Relaxed structures from a DFT study of these cases:
- bulk polar (Pca21) Hf0.5Zr0.5O2; ordered alloy, stress-free
- bulk rock-salt TiN; stress-free
- a shorted capacitor of polar (Pca21) Hf0.5Zr0.5O2 (001) between Ti-ended TiN(111) electrodes; 8 cation planes thick, ordered alloy, rock-salt TiN strained to fit the film, abrupt single-domain model

They can include metastable forms, forms that only their symmetry keeps from distorting, and reference structures, such as a clean host or a free molecule. Many lattices were held, and may come from another functional. Learned potentials proposed many of the starting structures, and made any amorphous part.

A periodic stack of film and electrode (24 Hf, 30 N, 95 O, 40 Ti and 24 Zr atoms), relaxed in r2SCAN+rVV10 with its third lattice vector free:
213
Lattice="5.2453 0 0 0.0046 15.1053 0 0.8934 -7.7461 29.9191" pbc="T T T"
Zr 2.61 12.506 0.038
O 0.837 1.443 0.709
O 3.494 5.883 0.679
O 0.866 6.506 0.732
O 3.461 0.783 0.807
O 3.515 10.912 0.805
O 0.874 11.466 0.763
O 4.105 3.435 1.033
O 1.47 3.867 1.049
O 4.128 8.49 1.115
O 1.48 13.895 1.094
O 1.488 8.882 1.211
O 4.154 13.547 1.178
Hf 0.209 2.467 2.397
Zr 2.836 4.842 2.388
Zr 2.843 -0.206 2.481
Hf 0.248 7.514 2.461
Zr 2.855 9.863 2.497
Hf 0.23 12.532 2.455
O 4.587 0.83 3.246
O 1.938 1.473 3.187
O 4.597 5.844 3.186
O 1.971 6.505 3.2
O 1.99 11.555 3.211
O 4.626 10.872 3.252
O 3.88 3.475 3.641
O 1.242 3.833 3.651
O 3.918 8.487 3.708
O 1.273 8.867 3.744
O 3.907 13.527 3.724
O 1.251 13.899 3.702
Hf 5.14 4.81 4.942
Hf 5.135 -0.22 4.987
Zr 2.517 2.458 4.95
Zr 2.526 7.488 4.996
Hf 5.151 9.845 5.008
Zr 2.527 12.532 5.003
O 3.383 0.761 5.702
O 0.769 1.448 5.731
O 3.4 5.794 5.693
O 0.765 6.481 5.729
O 3.393 10.827 5.714
O 0.773 11.518 5.754
O 4.108 3.439 6.208
O 1.461 3.827 6.209
O 4.101 -1.593 6.265
O 1.454 -1.207 6.251
O 4.105 8.475 6.258
O 1.466 8.856 6.268
Zr 2.847 -0.214 7.518
Hf 0.225 2.469 7.495
Zr 2.845 4.808 7.492
Hf 0.238 7.507 7.513
Zr 2.853 9.863 7.528
Hf 0.239 12.549 7.528
O 1.979 1.486 8.22
O 4.6 5.837 8.249
O 1.98 6.51 8.242
O 1.994 11.564 8.24
O 4.597 0.794 8.258
O 4.619 10.861 8.263
O 3.908 3.456 8.748
O 3.916 -1.58 8.8
O 1.271 -1.19 8.793
O 1.268 3.839 8.751
O 3.922 8.494 8.791
O 1.277 8.869 8.796
Zr 2.53 2.433 10.039
Hf 5.155 4.816 10.007
Zr 2.538 7.502 10.045
Hf 5.151 9.844 10.049
Zr 2.518 -2.551 10.066
Hf 5.119 -0.227 10.06
O 0.735 1.473 10.736
O 3.405 0.78 10.822
O 3.427 5.828 10.778
O 0.795 6.473 10.823
O 3.411 10.845 10.786
O 0.783 11.518 10.777
O 1.436 -1.204 11.323
O 4.105 3.47 11.252
O 1.463 3.837 11.287
O 4.13 8.478 11.331
O 1.487 8.86 11.329
O 4.078 -1.582 11.353
Hf 5.463 2.496 12.524
Zr 2.867 4.812 12.546
Hf 5.473 -2.58 12.563
Hf 5.529 7.52 12.583
Zr 2.897 9.856 12.594
Zr 2.819 -0.259 12.691
O 1.923 1.506 13.143
O 4.658 10.808 13.332
O 4.613 5.878 13.402
O 1.985 6.472 13.388
O 1.979 11.522 13.356
O 4.502 0.93 13.513
O 3.969 3.485 13.743
O 1.18 -1.198 13.819
O 1.341 3.803 13.827
O 3.97 -1.719 13.867
O 4.011 8.46 13.871
O 1.382 8.866 13.871
Zr 2.619 2.241 14.954
Zr 2.43 -2.457 15.112
Hf 5.228 4.767 15.057
Zr 2.598 7.49 15.146
Hf 5.184 9.81 15.119
Hf 4.843 -0.259 15.165
O 3.82 -3.941 15.948
O 1.005 1.149 15.955
O 1.294 6.073 16.098
O 3.936 6.148 16.148
O 1.196 -3.943 16.157
O 3.953 3.626 16.152
O 0.984 -1.455 16.309
O 1.342 3.538 16.359
O 1.315 8.629 16.364
O 3.964 8.645 16.373
O 3.774 1.155 16.459
O 3.706 -1.477 16.56
Zr 2.247 -0.07 17.225
Hf 5.078 -2.914 17.429
Hf 5.167 2.494 17.426
Zr 2.633 4.87 17.416
Hf 5.276 7.294 17.38
Zr 2.632 9.969 17.482
O 3.377 -3.242 18.654
O 0.882 1.126 18.679
O 3.446 2.794 18.665
O 0.772 -1.697 18.84
O 3.357 -0.229 18.937
Ti 4.261 -4.756 19.953
Ti 1.699 -3.269 19.988
Ti 1.733 2.788 19.979
Ti 4.271 4.286 19.952
Ti 1.627 5.842 19.982
Ti 4.251 7.331 20.035
Ti 1.637 8.82 20.027
Ti 4.226 -1.766 20.075
Ti 1.595 -0.278 20.116
Ti 4.238 1.278 20.064
N 5.149 -3.258 21.143
N 5.172 2.778 21.11
N 2.527 4.305 21.115
N 5.129 5.809 21.08
N 2.494 7.324 21.097
N 5.134 8.838 21.105
N 2.521 -4.772 21.155
N 2.492 -1.76 21.198
N 5.109 -0.248 21.196
N 2.508 1.266 21.168
Ti 0.736 -4.762 22.317
Ti 0.776 1.287 22.349
Ti 3.4 2.798 22.317
Ti 0.756 4.288 22.28
Ti 3.382 5.808 22.282
Ti 0.77 7.318 22.318
Ti 3.389 8.832 22.314
Ti 3.376 -3.267 22.353
Ti 0.776 -1.763 22.381
Ti 3.404 -0.237 22.369
N 1.653 2.781 23.547
N 4.275 4.299 23.527
N 1.635 5.811 23.536
N 4.249 7.326 23.548
N 4.261 -4.769 23.571
N 1.639 -3.267 23.588
N 4.257 -1.759 23.596
N 1.633 -0.242 23.599
N 4.266 1.269 23.572
N 1.63 8.836 23.554
Ti 5.138 -6.28 24.798
Ti 2.515 -4.771 24.813
Ti 5.128 -3.267 24.844
Ti 2.516 -1.744 24.85
Ti 2.527 1.258 24.816
Ti 5.133 2.775 24.795
Ti 2.515 4.311 24.755
Ti 5.116 5.82 24.751
Ti 2.503 7.322 24.789
Ti 5.137 -0.241 24.857
N 3.415 2.797 25.948
N 0.798 4.295 25.921
N 3.37 5.804 25.946
N 3.358 -6.279 26
N 0.79 -4.764 26.012
N 5.996 -1.739 26.042
N 3.385 -0.24 26.033
N 6.005 1.265 26.029
N 5.978 7.326 25.985
N 3.405 -3.281 26.062
Ti 1.692 2.786 27.043
Ti 4.313 4.3 27.015
Ti 1.568 -6.266 27.139
Ti 4.304 -4.825 27.116
Ti 1.657 -3.237 27.105
Ti 1.619 5.82 27.051
Ti 4.185 7.306 27.102
Ti 4.266 -1.765 27.156
Ti 1.661 -0.237 27.182
Ti 4.212 1.295 27.167
O 5.212 2.883 28.235
O 2.588 4.326 28.204
O 5.114 -6.427 28.388
O 5.017 5.822 28.435
O 2.345 7.257 28.379
O 2.36 1.352 28.491
Zr 3.461 -5.333 29.838
Hf 5.997 7.242 29.817
Hf 6.078 -2.837 29.875
Zr 3.434 -0.254 29.851
Hf 6.1 2.094 29.908
